Relaxed structures from a DFT study of C on Hf's site in HfZrO4 (P21)

They can include metastable forms and reference structures, such as a clean host or a free molecule. Learned potentials proposed many of the starting structures, and made any amorphous part.

A periodic cell (CHf15O64Zr16, charge -3, net moment 1 μB), relaxed in DD-RSH-CAM:
96
Lattice="-0.0046 0 10.5321 10.0993 0 5.2652 -0.0023 10.1551 5.266" pbc="T T T"
O 2.215 0.805 1.735
Zr 1.112 2.57 2.386
O 2.869 3.208 3.267
O 5.225 1.245 3.77
O 0.222 1.297 3.822
O 0.166 6.364 3.864
O 0.168 3.861 4.062
O 2.84 0.711 4.475
O 7.86 0.761 4.55
O 2.956 5.602 4.529
Hf 3.833 2.5 5.015
Hf 1.175 0.028 5.395
Hf 1.219 5.172 5.487
O 2.181 3.217 5.921
O 1.918 7.36 5.859
O 7.244 3.284 5.956
O 4.846 1.26 6.4
O 4.793 6.29 6.475
O 9.716 1.429 6.625
O 4.881 3.778 6.694
O 2.172 0.713 7.238
O 7.157 0.698 7.183
O 7.213 5.802 7.165
O 2.032 5.445 7.381
Zr 6.246 2.512 7.698
Zr 1.171 2.591 7.715
Zr 1.084 7.582 7.67
Zr 6.259 7.572 7.767
Zr 3.874 10.073 7.947
Zr 8.957 0.043 7.983
Zr 3.851 5.016 8.066
Zr 8.916 5.11 8.088
O 2.813 8.305 8.492
O 2.91 3.157 8.637
O 7.906 3.31 8.591
O 7.816 8.414 8.662
O 5.164 1.3 9.059
O 5.194 6.344 9.102
O 0.133 6.396 9.123
O 5.235 3.838 9.339
O 0.164 3.879 9.35
O 0.15 8.946 9.306
O 5.148 8.874 9.353
O 7.894 0.798 9.771
O 2.849 5.824 9.834
O 7.87 5.883 9.787
O 2.895 0.741 10.085
Hf 8.945 2.57 10.347
Hf 3.826 7.599 10.346
Hf 3.904 2.599 10.398
Hf 8.983 7.707 10.37
Hf 1.149 5.136 10.716
Hf 6.243 5.111 10.7
Hf 6.206 10.131 10.676
C 2.661 0.012 11.209
O 7.268 3.332 11.225
O 2.211 3.382 11.24
O 2.183 8.381 11.225
O 7.207 8.354 11.245
O 9.964 1.301 11.647
O 4.948 1.279 11.674
O 4.844 6.369 11.707
O 9.775 6.293 11.775
O 4.893 3.808 11.945
O 9.898 3.805 11.944
O 9.815 8.802 12.001
O 4.839 8.898 11.994
O 7.275 0.771 12.408
O 7.167 5.815 12.474
O 2.16 5.861 12.468
Zr 6.246 2.521 12.988
Zr 6.212 7.638 13.022
Zr 1.115 7.705 13.036
Zr 8.959 0.017 13.33
Zr 3.827 5.065 13.303
Zr 8.885 5.081 13.33
Zr 3.851 10.136 13.343
O 7.866 3.327 13.873
O 2.855 8.337 13.914
O 7.847 8.385 13.911
O 10.086 1.447 14.189
O 5.176 6.386 14.384
O 0.082 8.862 14.431
O 5.212 3.802 14.583
O 5.184 8.927 14.627
O 7.861 5.855 15.082
Hf 8.939 2.49 15.602
Hf 8.912 7.661 15.603
Hf 3.763 7.585 15.669
Hf 6.276 10.132 15.945
Hf 6.193 5.056 15.952
O 7.285 8.381 16.531
O 9.888 6.42 17.021
O 9.909 8.94 17.148
O 9.947 3.912 17.215
O 4.99 8.795 17.243

A periodic cell (CHf15O64Zr16, charge -4), relaxed in DD-RSH-CAM:
96
Lattice="-0.0046 0 10.5321 10.0993 0 5.2652 -0.0023 10.1551 5.266" pbc="T T T"
Zr 1.314 2.324 2.132
O 2.852 3.227 3.332
O 0.234 1.33 3.81
O 5.21 1.274 3.806
O 0.18 6.39 3.849
O 0.053 3.955 4.212
O 2.836 0.723 4.458
O 7.827 0.794 4.538
O 2.93 5.619 4.517
Hf 3.842 2.527 5.041
Hf 1.154 0.05 5.379
Hf 1.206 5.139 5.481
O 2.07 7.577 5.884
O 2.181 3.216 5.961
O 7.248 3.276 5.995
O 4.824 1.248 6.413
O 4.857 6.274 6.438
O 9.631 1.383 6.618
O 4.879 3.763 6.742
O 2.032 10.109 7.053
O 7.112 0.672 7.2
O 7.231 5.798 7.193
O 2.167 0.708 7.253
O 2.09 5.506 7.34
Zr 1.137 7.69 7.609
Zr 6.223 2.493 7.745
Zr 6.219 7.574 7.734
Zr 1.183 2.586 7.753
Zr 8.948 0.051 7.991
Zr 3.857 10.102 7.989
Zr 3.839 4.995 8.117
Zr 8.953 5.068 8.099
O 7.885 3.294 8.603
O 2.848 8.27 8.593
O 7.796 8.401 8.638
O 2.885 3.149 8.715
O 5.118 1.253 9.076
O 5.191 6.337 9.077
O 0.143 6.45 9.099
O 5.154 8.899 9.312
O 0.135 8.975 9.302
O 5.231 3.8 9.398
O 0.196 3.903 9.386
O 7.881 0.793 9.761
O 2.839 5.852 9.828
O 7.873 5.875 9.793
O 2.864 0.661 10.212
Hf 3.813 7.602 10.342
Hf 8.963 2.565 10.351
Hf 8.952 7.687 10.353
Hf 3.881 2.507 10.514
Hf 6.264 5.073 10.703
Hf 1.149 5.188 10.741
Hf 6.197 10.142 10.678
O 7.166 8.348 11.217
O 2.165 8.416 11.225
O 7.312 3.324 11.261
O 2.388 3.656 11.332
C 2.305 0.967 11.428
O 5.067 1.231 11.679
O 9.968 1.307 11.662
O 4.873 6.324 11.67
O 9.856 6.308 11.74
O 4.967 3.751 12.018
O 9.925 3.808 12.026
O 9.715 8.77 11.99
O 4.809 8.88 11.965
O 7.31 0.735 12.406
O 7.233 5.832 12.459
O 2.17 5.979 12.476
Zr 6.304 2.491 13.024
Zr 6.211 7.608 12.987
Zr 1.105 7.734 13.031
Zr 3.755 4.978 13.251
Zr 8.936 5.112 13.334
Zr 3.838 10.097 13.329
Zr 8.96 0.019 13.352
O 7.883 3.362 13.913
O 2.852 8.356 13.898
O 7.827 8.373 13.922
O 10.083 1.459 14.218
O 5.177 6.322 14.309
O 0.064 8.874 14.449
O 5.215 3.793 14.634
O 5.213 8.872 14.576
O 7.881 5.853 15.096
Hf 8.949 2.519 15.628
Hf 3.847 7.487 15.575
Hf 8.904 7.666 15.59
Hf 6.277 10.106 15.915
Hf 6.235 5.027 15.966
O 7.223 8.345 16.523
O 9.874 6.426 17.025
O 9.874 8.951 17.136
O 10.025 3.862 17.225
O 4.82 8.814 17.176

A periodic cell (CHf15O64Zr16, charge +1, net moment 1 μB), relaxed in DD-RSH-CAM:
96
Lattice="-0.0046 0 10.5321 10.0993 0 5.2652 -0.0023 10.1551 5.266" pbc="T T T"
O 2.228 0.553 1.705
Zr 1.06 2.576 2.441
O 2.82 3.258 3.34
O 0.208 1.253 3.848
O 0.18 6.357 3.845
O 5.249 1.267 3.872
O 0.158 3.804 4.049
O 7.863 0.731 4.544
O 2.836 0.752 4.483
O 2.824 5.846 4.513
Hf 3.839 2.536 5.091
Hf 1.168 5.065 5.424
Hf 6.227 0.013 5.465
O 2.313 8.819 5.878
O 7.24 3.234 6.002
O 2.224 3.347 6.014
O 4.937 6.315 6.403
O 4.826 1.257 6.453
O 9.753 1.386 6.645
O 4.886 3.785 6.718
O 2.263 5.997 7.075
O 2.177 0.74 7.222
O 7.152 0.69 7.215
O 7.268 5.829 7.156
Zr 1.128 2.536 7.747
Zr 6.281 7.579 7.716
Zr 6.221 2.503 7.755
Zr 1.098 7.634 7.783
Zr 8.943 0.011 8.007
Zr 3.838 5.061 8.021
Zr 8.914 5.111 8.077
Zr 3.989 10.095 8.169
O 7.875 3.32 8.625
O 7.983 8.326 8.622
O 2.84 8.375 8.596
O 2.823 3.257 8.66
O 5.188 6.334 9.041
O 5.042 1.254 9.119
O 0.153 6.364 9.084
O 0.144 3.831 9.344
O 0.152 8.898 9.343
O 5.232 8.871 9.336
O 5.207 3.812 9.351
O 7.834 0.804 9.777
O 2.816 5.815 9.763
O 7.885 5.851 9.816
O 2.745 0.573 10.095
Hf 8.885 2.532 10.346
Hf 3.848 7.56 10.335
Hf 3.88 2.609 10.408
Hf 8.897 7.612 10.458
Hf 6.211 0.003 10.696
Hf 1.148 5.069 10.686
Hf 6.236 5.075 10.682
Hf 1.158 10.153 10.69
O 2.221 8.378 11.236
O 7.206 8.36 11.245
O 2.175 3.278 11.272
O 7.236 3.304 11.267
O 4.824 1.258 11.75
O 9.915 1.27 11.664
O 4.868 6.327 11.681
O 9.946 6.308 11.729
O 4.855 3.797 11.947
O 9.914 3.803 11.957
O 9.839 8.765 12.023
O 4.855 8.868 11.957
O 7.203 0.775 12.429
O 2.188 5.822 12.405
O 7.243 5.84 12.424
Zr 1.195 7.595 12.947
Zr 6.227 2.552 13.012
Zr 6.248 7.608 12.994
Zr 8.885 0.046 13.282
Zr 3.82 5.048 13.313
Zr 8.882 5.056 13.332
Zr 3.843 10.07 13.255
O 7.834 3.338 13.913
O 2.859 8.31 13.868
O 7.868 8.354 13.909
O 10.084 1.372 14.214
O 5.182 6.347 14.33
O 0.068 8.852 14.508
O 5.17 3.811 14.602
O 5.216 8.876 14.599
O 7.876 5.849 15.073
Hf 8.936 2.443 15.633
Hf 3.95 7.532 15.567
Hf 8.89 7.628 15.624
Hf 6.272 4.991 15.96
C 2.382 10.084 16.386
O 7.267 8.421 16.544
O 9.929 6.379 16.971
O 9.934 3.885 17.232
O 4.89 8.851 17.231
O 9.944 8.905 17.212
